Relaxed structures from a DFT study of Cl2 adsorbed on bare InP(110)

They can include metastable forms and reference structures, such as a clean host or a free molecule. Learned potentials proposed many of the starting structures, and made any amorphous part.

A slab (Cl2In30P30), relaxed in r2SCAN+rVV10 with the first 24 atoms held:
62
Lattice="12.4857 0 0 0 11.7716 0 0 0 26" pbc="T T F"
P 2.082 1.655 5
P 6.243 1.657 5.001
P 10.404 1.655 5
P 2.081 7.543 5.002
P 6.243 7.545 5.001
P 10.405 7.543 5.002
In 0 0.414 5.651
In 4.163 0.413 5.651
In 8.323 0.413 5.651
In 0 6.3 5.651
In 4.162 6.301 5.651
In 8.323 6.301 5.651
In 2.083 2.927 7.23
In 6.243 2.928 7.231
In 10.403 2.927 7.23
In 2.08 8.813 7.234
In 6.243 8.815 7.232
In 10.406 8.813 7.234
P 0 4.403 7.308
P 4.162 4.407 7.311
P 8.323 4.407 7.311
P 0 10.293 7.313
P 4.161 10.292 7.313
P 8.325 10.292 7.313
In 0.001 0.008 9.395
In 4.147 0.004 9.385
P 2.078 1.512 9.389
P 6.241 1.482 9.367
P 10.406 1.506 9.388
In 4.163 5.903 9.391
In 8.318 5.894 9.396
In 12.482 5.903 9.384
P 2.08 7.4 9.394
P 6.244 7.404 9.399
P 10.398 7.4 9.397
In 8.335 11.77 9.399
In 2.066 2.937 11.544
In 6.21 2.926 11.476
In 10.412 2.922 11.546
P 4.148 4.416 11.477
P 8.314 4.379 11.471
P 12.477 4.415 11.459
P 0.007 10.297 11.479
P 4.17 10.305 11.458
P 8.325 10.304 11.493
In 2.09 8.817 11.559
In 6.246 8.817 11.574
In 10.406 8.818 11.563
In 0.019 0.418 13.142
In 4.111 0.398 13.147
In 8.356 0.446 13.135
In 0.007 6.304 13.127
In 8.322 6.285 13.122
In 4.171 6.312 13.151
P 2.076 1.702 13.788
P 6.27 1.706 13.785
P 10.434 1.676 13.792
P 2.082 7.548 13.787
P 6.261 7.537 13.792
P 10.402 7.527 13.778
Cl 5.447 11.261 15.216
Cl 4.687 9.65 16.507

A slab (Cl2In30P30), relaxed in r2SCAN+rVV10 with the first 24 atoms held:
62
Lattice="12.4857 0 0 0 11.7716 0 0 0 26" pbc="T T F"
P 2.082 1.655 5
P 6.243 1.657 5.001
P 10.404 1.655 5
P 2.081 7.543 5.002
P 6.243 7.545 5.001
P 10.405 7.543 5.002
In 0 0.414 5.651
In 4.163 0.413 5.651
In 8.323 0.413 5.651
In 0 6.3 5.651
In 4.162 6.301 5.651
In 8.323 6.301 5.651
In 2.083 2.927 7.23
In 6.243 2.928 7.231
In 10.403 2.927 7.23
In 2.08 8.813 7.234
In 6.243 8.815 7.232
In 10.406 8.813 7.234
P 0 4.403 7.308
P 4.162 4.407 7.311
P 8.323 4.407 7.311
P 0 10.293 7.313
P 4.161 10.292 7.313
P 8.325 10.292 7.313
In 4.137 0.022 9.376
In 8.342 0.015 9.375
In 12.483 0.023 9.386
P 2.073 1.532 9.413
P 6.242 1.485 9.362
P 10.405 1.528 9.404
In 0.015 5.865 9.41
In 4.158 5.884 9.419
In 8.324 5.89 9.406
P 2.079 7.381 9.371
P 6.239 7.388 9.389
P 10.421 7.362 9.371
In 6.21 3.034 11.391
P 8.317 10.203 11.384
P -0.001 10.284 11.436
P 4.166 10.275 11.429
P 0.017 4.426 11.534
P 8.331 4.426 11.518
P 4.154 4.491 11.539
In 2.079 8.775 11.532
In 10.429 8.76 11.526
In 2.121 2.966 11.578
In 10.419 2.954 11.561
In 6.205 8.724 11.598
In 8.608 0.229 13.054
In 3.936 0.296 13.146
In 0.029 0.373 13.117
In 8.282 6.33 13.204
In 0.036 6.354 13.2
P 6.304 1.332 13.388
In 4.111 6.129 13.565
P 10.458 1.657 13.815
P 6.216 7.562 13.835
P 10.394 7.559 13.782
P 2.074 7.651 13.775
P 2.037 1.691 13.851
Cl 6.508 2.561 15.021
Cl 3.769 4.629 15.406

A slab (Cl2In30P30), relaxed in r2SCAN+rVV10 with the first 24 atoms held:
62
Lattice="12.4857 0 0 0 11.7716 0 0 0 26" pbc="T T F"
P 2.082 1.655 5
P 6.243 1.657 5.001
P 10.404 1.655 5
P 2.081 7.543 5.002
P 6.243 7.545 5.001
P 10.405 7.543 5.002
In 0 0.414 5.651
In 4.163 0.413 5.651
In 8.323 0.413 5.651
In 0 6.3 5.651
In 4.162 6.301 5.651
In 8.323 6.301 5.651
In 2.083 2.927 7.23
In 6.243 2.928 7.231
In 10.403 2.927 7.23
In 2.08 8.813 7.234
In 6.243 8.815 7.232
In 10.406 8.813 7.234
P 0 4.403 7.308
P 4.162 4.407 7.311
P 8.323 4.407 7.311
P 0 10.293 7.313
P 4.161 10.292 7.313
P 8.325 10.292 7.313
In 8.338 0.004 9.385
In 12.483 0.008 9.395
P 2.078 1.506 9.388
P 6.243 1.481 9.366
P 10.406 1.513 9.39
In 0.002 5.903 9.384
In 4.166 5.894 9.396
In 8.321 5.903 9.391
P 2.086 7.4 9.397
P 6.24 7.404 9.399
P 10.403 7.4 9.394
In 4.149 11.77 9.398
In 2.069 2.922 11.545
In 6.272 2.927 11.474
In 10.415 2.936 11.544
P 0.004 4.416 11.459
P 4.167 4.379 11.471
P 8.334 4.416 11.477
P 4.158 10.304 11.492
P 8.311 10.304 11.458
P 12.476 10.297 11.479
In 2.076 8.818 11.563
In 6.236 8.816 11.573
In 10.392 8.817 11.558
In 4.123 0.446 13.134
In 8.368 0.397 13.148
In 12.46 0.419 13.143
In 4.159 6.286 13.123
In 12.474 6.305 13.127
In 8.31 6.313 13.152
P 2.046 1.677 13.792
P 6.209 1.707 13.784
P 10.402 1.702 13.789
P 2.08 7.528 13.778
P 6.221 7.537 13.792
P 10.399 7.549 13.787
Cl 7.018 11.257 15.21
Cl 7.764 9.646 16.515

A slab (Cl2In30P30), relaxed in r2SCAN+rVV10 with the first 24 atoms held:
62
Lattice="12.4857 0 0 0 11.7716 0 0 0 26" pbc="T T F"
P 2.082 1.655 5
P 6.243 1.657 5.001
P 10.404 1.655 5
P 2.081 7.543 5.002
P 6.243 7.545 5.001
P 10.405 7.543 5.002
In 0 0.414 5.651
In 4.163 0.413 5.651
In 8.323 0.413 5.651
In 0 6.3 5.651
In 4.162 6.301 5.651
In 8.323 6.301 5.651
In 2.083 2.927 7.23
In 6.243 2.928 7.231
In 10.403 2.927 7.23
In 2.08 8.813 7.234
In 6.243 8.815 7.232
In 10.406 8.813 7.234
P 0 4.403 7.308
P 4.162 4.407 7.311
P 8.323 4.407 7.311
P 0 10.293 7.313
P 4.161 10.292 7.313
P 8.325 10.292 7.313
In 0.001 0.005 9.407
In 4.166 -0.001 9.419
P 2.085 1.503 9.389
P 6.244 1.497 9.37
P 10.39 1.479 9.37
In 4.187 5.908 9.375
In 8.328 5.907 9.385
In 12.469 5.896 9.372
P 2.082 7.369 9.363
P 6.252 7.416 9.412
P 10.406 7.411 9.405
In 8.31 11.754 9.413
P 0.009 4.317 11.384
P 4.159 4.39 11.429
P 8.326 4.398 11.435
In 2.116 8.919 11.391
In 6.245 2.889 11.532
In 10.382 2.875 11.526
P 8.309 10.312 11.534
P 12.481 10.312 11.518
P 4.172 10.375 11.538
In 2.121 2.837 11.6
In 10.393 8.839 11.561
In 6.205 8.851 11.576
In 12.205 6.117 13.053
In 4.393 6.183 13.145
In 8.298 6.258 13.116
In 0.043 0.444 13.204
In 8.289 0.467 13.202
P 2.024 7.219 13.389
In 4.217 0.242 13.562
P 2.111 1.674 13.836
P 10.417 1.673 13.781
P 6.252 1.765 13.775
P 10.355 7.543 13.814
P 6.291 7.578 13.85
Cl 1.82 8.45 15.021
Cl 4.57 10.508 15.396

A slab (Cl2In30P30), relaxed in r2SCAN+rVV10 with the first 24 atoms held:
62
Lattice="12.4857 0 0 0 11.7716 0 0 0 26" pbc="T T F"
P 2.082 1.655 5
P 6.243 1.657 5.001
P 10.404 1.655 5
P 2.081 7.543 5.002
P 6.243 7.545 5.001
P 10.405 7.543 5.002
In 0 0.414 5.651
In 4.163 0.413 5.651
In 8.323 0.413 5.651
In 0 6.3 5.651
In 4.162 6.301 5.651
In 8.323 6.301 5.651
In 2.083 2.927 7.23
In 6.243 2.928 7.231
In 10.403 2.927 7.23
In 2.08 8.813 7.234
In 6.243 8.815 7.232
In 10.406 8.813 7.234
P 0 4.403 7.308
P 4.162 4.407 7.311
P 8.323 4.407 7.311
P 0 10.293 7.313
P 4.161 10.292 7.313
P 8.325 10.292 7.313
In -0.001 0.006 9.407
P 2.084 1.502 9.388
P 6.243 1.498 9.371
P 10.389 1.479 9.37
In 4.186 5.908 9.375
In 8.325 5.907 9.386
In 12.467 5.896 9.372
P 2.08 7.369 9.364
P 6.25 7.417 9.413
P 10.404 7.411 9.405
In 4.166 11.77 9.42
In 8.308 11.754 9.413
P 0.006 4.317 11.383
P 4.157 4.389 11.428
P 8.323 4.398 11.436
In 2.113 8.919 11.392
In 6.243 2.888 11.533
In 10.379 2.875 11.526
P 8.306 10.312 11.534
P 12.478 10.312 11.518
P 4.168 10.376 11.54
In 2.118 2.838 11.598
In 10.39 8.838 11.561
In 6.202 8.852 11.577
In 12.201 6.115 13.052
In 4.387 6.181 13.146
In 8.293 6.259 13.116
In 0.04 0.445 13.204
In 8.287 0.467 13.201
P 2.019 7.217 13.388
In 4.211 0.244 13.565
P 2.107 1.677 13.834
P 10.414 1.674 13.781
P 6.249 1.763 13.775
P 10.351 7.542 13.814
P 6.285 7.577 13.85
Cl 1.818 8.441 15.025
Cl 4.543 10.518 15.409
